Relaxed structures: Fdd2 Y3Ge5(010) on Pnma NiSi(001)

3 cells of Y3Ge5(010) on 7 of NiSi(001), with [301] along [2-10]; the film is strained by +4.8% and −3.7% in the plane and −0.3% along its normal. The learned potential PET-MAD placed the film on the substrate, for up to three pairs of terminations. DFT then relaxed up to 6 Å on each side of the interface, with the rest of the substrate held and the rest of the film rigid, and the same atoms of each slab alone.

The strained slab of Fdd2 Y3Ge5(010) alone (45 Ge and 27 Y atoms), relaxed in r2SCAN+rVV10:
72
Lattice="3.3285 10.218 0 -9.9855 5.109 0 0 0 25.6" pbc="T T F"
Ge -5.837 4.128 6.96
Ge -8.055 9.238 6.96
Ge -0.289 9.238 6.959
Y -6.174 6.989 7.226
Y 1.592 6.99 7.226
Y -0.627 12.099 7.227
Ge -1.119 1.223 8.048
Ge -3.337 6.333 8.049
Ge -5.557 11.441 8.048
Y -0.905 4.42 8.438
Ge -8.823 7.416 8.414
Ge -1.056 7.418 8.416
Y -3.124 9.529 8.439
Ge -3.276 12.525 8.415
Y -5.343 14.637 8.438
Ge -2.722 2.322 9.826
Ge -4.942 7.43 9.825
Ge -7.161 12.539 9.825
Y -4.827 4.412 9.88
Y -7.046 9.521 9.88
Y 0.721 9.521 9.88
Ge -7.221 6.198 10.235
Ge 0.546 6.198 10.235
Ge -1.672 11.31 10.233
Y 0.038 1.925 11.297
Ge -1.826 4.171 11.26
Y -2.182 7.034 11.296
Ge -4.046 9.28 11.259
Y -4.401 12.143 11.296
Ge -6.264 14.389 11.259
Ge -6.279 4.246 12.462
Ge -8.498 9.355 12.462
Ge -0.731 9.355 12.462
Y -3.756 2.001 12.75
Ge -3.794 4.892 12.799
Y -5.975 7.11 12.75
Y 1.792 7.11 12.75
Ge -6.013 10.001 12.799
Ge 1.753 10.001 12.799
Y -8.762 4.548 14.138
Y -0.996 4.548 14.138
Ge -8.823 7.441 14.123
Ge -1.056 7.441 14.123
Y -3.215 9.657 14.138
Ge -3.275 12.55 14.123
Ge -1.342 1.711 14.499
Ge -3.561 6.82 14.499
Ge -5.78 11.928 14.499
Y -4.926 4.445 15.577
Ge -6.851 6.659 15.564
Ge 0.916 6.659 15.564
Y -7.145 9.554 15.577
Y 0.621 9.554 15.577
Ge -1.303 11.768 15.564
Ge -2.151 3.77 16.779
Ge -4.37 8.88 16.779
Ge -6.589 13.988 16.779
Y 0.172 1.873 17.04
Y -2.047 6.982 17.04
Y -4.266 12.091 17.04
Ge -7.724 4.924 17.231
Ge 0.042 4.925 17.231
Ge -2.177 10.033 17.231
Y -5.962 7.018 18.331
Y 1.804 7.019 18.331
Y -0.415 12.127 18.331
Ge -3.742 4.999 18.482
Ge -5.961 10.108 18.482
Ge 1.806 10.108 18.482
Ge -5.918 3.879 18.634
Ge -8.137 8.988 18.634
Ge -0.37 8.988 18.634

The interface (45 Ge, 70 Ni, 70 Si and 27 Y atoms), relaxed in r2SCAN+rVV10:
212
Lattice="3.3285 10.218 0 -9.9855 5.109 0 0 0 40.32" pbc="T T F"
Si -0.831 0.936 7.258
Si -7.488 6.045 7.258
Si -4.159 6.045 7.258
Si -0.831 6.045 7.258
Si -7.488 11.154 7.258
Si -4.159 11.154 7.258
Si -0.831 11.154 7.258
Ni -2.497 2.421 7.675
Ni -9.154 7.53 7.675
Ni -5.825 7.53 7.675
Ni -2.497 7.53 7.675
Ni 0.832 7.53 7.675
Ni -5.825 12.639 7.675
Ni -2.497 12.639 7.675
Ni -9.153 5.022 8.337
Ni -5.824 5.022 8.337
Ni -2.496 5.022 8.337
Ni 0.833 5.022 8.337
Ni -5.824 10.131 8.337
Ni -2.496 10.131 8.337
Ni 0.833 10.131 8.337
Si -4.161 3.463 8.812
Si -0.832 3.463 8.812
Si -7.489 8.572 8.812
Si -4.161 8.572 8.812
Si -0.832 8.572 8.812
Si 2.496 8.572 8.812
Si -4.161 13.681 8.812
Si -2.496 1.612 9.83
Si -9.153 6.721 9.83
Si -5.825 6.721 9.83
Si -2.496 6.721 9.83
Si 0.832 6.721 9.83
Si -5.825 11.83 9.83
Si -2.496 11.83 9.83
Ni -7.489 5.133 10.385
Ni -4.161 5.133 10.385
Ni -0.833 5.133 10.385
Ni -7.489 10.242 10.385
Ni -4.161 10.242 10.385
Ni -0.833 10.242 10.385
Ni 2.496 10.242 10.385
Ni -4.161 2.599 11.045
Ni -0.832 2.599 11.045
Ni -7.489 7.708 11.045
Ni -4.161 7.708 11.045
Ni -0.832 7.708 11.045
Ni 2.496 7.708 11.045
Ni -4.161 12.816 11.045
Si -5.824 4.193 11.642
Si -2.496 4.193 11.642
Si 0.833 4.193 11.642
Si -5.824 9.302 11.642
Si -2.496 9.302 11.642
Si 0.833 9.302 11.642
Si -5.824 14.411 11.642
Si -0.832 0.914 12.557
Si -7.489 6.023 12.557
Si -4.161 6.023 12.557
Si -0.832 6.023 12.557
Si -7.489 11.132 12.557
Si -4.161 11.132 12.557
Si -0.832 11.132 12.557
Ni -2.496 2.513 13.145
Ni -9.153 7.622 13.145
Ni -5.825 7.622 13.145
Ni -2.496 7.622 13.145
Ni 0.832 7.622 13.145
Ni -5.825 12.731 13.145
Ni -2.496 12.731 13.145
Ni -9.153 5.068 13.828
Ni -5.825 5.068 13.828
Ni -2.496 5.068 13.828
Ni 0.832 5.068 13.828
Ni -5.825 10.177 13.828
Ni -2.496 10.177 13.828
Ni 0.832 10.177 13.828
Si -4.161 3.469 14.416
Si -0.832 3.469 14.416
Si -7.489 8.578 14.416
Si -4.161 8.578 14.416
Si -0.832 8.578 14.416
Si 2.496 8.578 14.416
Si -4.161 13.687 14.416
Si -9.156 6.74 15.328
Si -5.831 6.746 15.34
Si 0.834 6.754 15.332
Si -5.835 11.856 15.315
Si -2.525 1.637 15.361
Si -2.475 6.732 15.385
Si -2.467 11.841 15.356
Ni -7.462 5.161 15.906
Ni -4.177 10.244 15.873
Ni -7.511 10.274 15.944
Ni 2.472 10.25 15.896
Ni -4.154 5.119 15.961
Ni -0.803 5.157 16.017
Ni -0.828 10.247 15.997
Ni -4.162 12.788 16.549
Ni -0.817 2.62 16.58
Ni -7.527 7.687 16.607
Ni -4.176 7.666 16.618
Ni -0.788 7.69 16.615
Ni 2.515 7.732 16.613
Ni -4.17 2.546 16.707
Si -5.754 14.374 17.128
Si -5.869 4.153 17.225
Si -2.466 4.153 17.23
Si -2.498 9.209 17.153
Si -5.869 9.267 17.177
Si 0.867 4.214 17.297
Si 0.769 9.275 17.274
Si -0.775 0.891 17.992
Si -4.21 10.998 18.007
Si -4.176 5.904 18.163
Si -7.564 6.026 18.166
Si -7.429 11.205 18.184
Si -0.782 5.988 18.333
Si -0.812 11.219 18.476
Ni -5.857 7.541 18.622
Ni 0.725 2.49 18.735
Ni -2.796 12.681 18.718
Ni -2.224 2.495 18.799
Ni -5.475 12.69 18.797
Si -3.815 8.238 18.95
Si 2.512 8.492 18.85
Ni 0.491 7.673 18.991
Ni -9.218 4.951 19.346
Ni -2.629 10.073 19.325
Si -4.257 3.428 19.445
Ni -2.504 4.933 19.375
Ni -5.908 5.057 19.366
Ni -5.894 10.102 19.427
Ni 1.169 5.003 19.517
Ni 1.122 10.212 19.504
Ni -2.012 7.347 19.915
Si -7.471 8.276 19.959
Si -0.665 3.831 20.109
Si -0.772 9.146 20.237
Si -4.17 13.94 20.36
Ge -4.175 11.418 20.68
Ge -0.445 1.23 20.774
Y -7.022 12.842 21.5
Ge -5.119 4.637 21.613
Ge -2.751 5.817 21.566
Y -5.005 7.719 21.574
Y -2.794 2.653 21.747
Ge -7 9.936 21.679
Ge 0.785 9.824 21.907
Ge -8.746 4.831 22.783
Y -8.856 7.852 22.833
Ge -3.324 9.918 22.891
Ge -0.932 4.807 22.963
Y -1.141 7.84 23.036
Y -3.335 12.888 23.144
Ge 1.261 6.069 23.349
Ge -6.576 5.979 23.407
Ge -1.035 10.986 23.358
Y -3.794 5.171 24.448
Ge -6.139 13.193 24.415
Ge -1.764 2.961 24.473
Ge -3.987 8.062 24.499
Y -5.972 10.283 24.467
Y 1.848 10.266 24.51
Ge -7.305 7.874 25.501
Ge -5.11 2.793 25.641
Ge 0.423 7.902 25.607
Ge 0.203 2.161 25.921
Y 0.144 5.06 25.92
Y -2.114 10.156 25.941
Y -7.654 5.045 25.957
Ge -2.08 7.26 25.963
Ge -4.293 12.377 26.001
Y -2.673 2.496 27.333
Ge -4.846 4.717 27.287
Y -4.892 7.605 27.333
Ge -7.065 9.826 27.287
Ge 0.702 9.826 27.287
Y -7.111 12.714 27.333
Ge -0.135 0.248 27.629
Ge -2.354 5.357 27.629
Ge -4.573 10.466 27.629
Ge -6.864 5.407 28.807
Ge 0.902 5.407 28.807
Y -8.688 7.666 28.777
Y -0.921 7.667 28.777
Ge -1.317 10.516 28.807
Y -3.14 12.775 28.777
Ge -1.441 3.368 29.867
Ge -3.66 8.477 29.867
Ge -5.879 13.586 29.867
Ge -3.753 2.192 30.236
Y -3.838 5.199 30.178
Ge -5.972 7.301 30.236
Ge 1.795 7.301 30.236
Y -6.057 10.308 30.178
Y 1.71 10.308 30.178
Ge 0.174 2.165 31.611
Y -7.716 5.178 31.641
Y 0.05 5.178 31.641
Ge -2.045 7.274 31.611
Y -2.169 10.287 31.641
Ge -4.264 12.383 31.611
Ge -5.322 3.256 32.051
Ge -7.541 8.365 32.051
Ge 0.226 8.365 32.051
Y -2.467 2.652 32.832
Y -4.686 7.761 32.832
Y -6.905 12.87 32.832
Ge -0.597 0.386 33.111
Ge -2.816 5.495 33.111
Ge -5.035 10.604 33.111

The strained slab of Fdd2 Y3Ge5(010) alone (45 Ge and 27 Y atoms), relaxed in r2SCAN+rVV10:
72
Lattice="3.3285 10.218 0 -9.9855 5.109 0 0 0 25.6" pbc="T T F"
Ge -0.523 0.618 6.959
Ge -2.743 5.728 6.96
Ge -4.96 10.836 6.959
Ge -4.901 4.602 7.127
Ge -7.119 9.712 7.126
Ge 0.647 9.711 7.127
Y -2.705 2.581 7.247
Y -4.923 7.69 7.246
Y -7.142 12.799 7.246
Ge -8.704 4.693 8.359
Ge -0.937 4.693 8.356
Ge -3.157 9.802 8.36
Y -8.822 7.733 8.553
Y -1.056 7.733 8.554
Y -3.275 12.841 8.554
Ge -6.517 5.844 8.82
Ge 1.249 5.845 8.82
Ge -0.97 10.954 8.822
Ge -1.783 2.935 10.012
Y -3.723 5.155 9.999
Ge -4.005 8.042 10.012
Y -5.942 10.265 9.999
Y 1.825 10.265 9.999
Ge -6.223 13.152 10.012
Ge -5.098 2.784 11.115
Ge -7.317 7.893 11.114
Ge 0.449 7.893 11.115
Ge 0.165 2.165 11.465
Y -7.668 5.059 11.455
Y 0.099 5.059 11.455
Ge -2.054 7.273 11.464
Y -2.121 10.167 11.456
Ge -4.273 12.383 11.465
Ge -4.856 4.724 12.807
Ge -7.074 9.833 12.807
Ge 0.692 9.833 12.807
Y -2.682 2.503 12.853
Y -4.901 7.612 12.853
Y -7.12 12.721 12.853
Ge -0.145 0.255 13.149
Ge -2.364 5.364 13.149
Ge -4.583 10.473 13.149
Ge -6.874 5.414 14.328
Ge 0.893 5.414 14.328
Y -8.697 7.674 14.297
Y -0.931 7.674 14.297
Ge -1.326 10.523 14.328
Y -3.15 12.783 14.297
Ge -1.45 3.375 15.387
Ge -3.669 8.484 15.387
Ge -5.888 13.593 15.387
Y -3.847 5.206 15.698
Y -6.066 10.315 15.698
Y 1.7 10.315 15.698
Ge -3.762 2.199 15.757
Ge -5.981 7.308 15.757
Ge 1.785 7.308 15.757
Ge 0.165 2.172 17.131
Ge -2.055 7.281 17.131
Ge -4.274 12.39 17.131
Y -7.726 5.185 17.161
Y 0.041 5.185 17.161
Y -2.179 10.294 17.161
Ge -5.332 3.263 17.571
Ge -7.551 8.372 17.571
Ge 0.216 8.372 17.571
Y -2.476 2.659 18.352
Y -4.695 7.768 18.352
Y -6.914 12.877 18.352
Ge -0.607 0.393 18.631
Ge -2.826 5.502 18.631
Ge -5.045 10.611 18.631
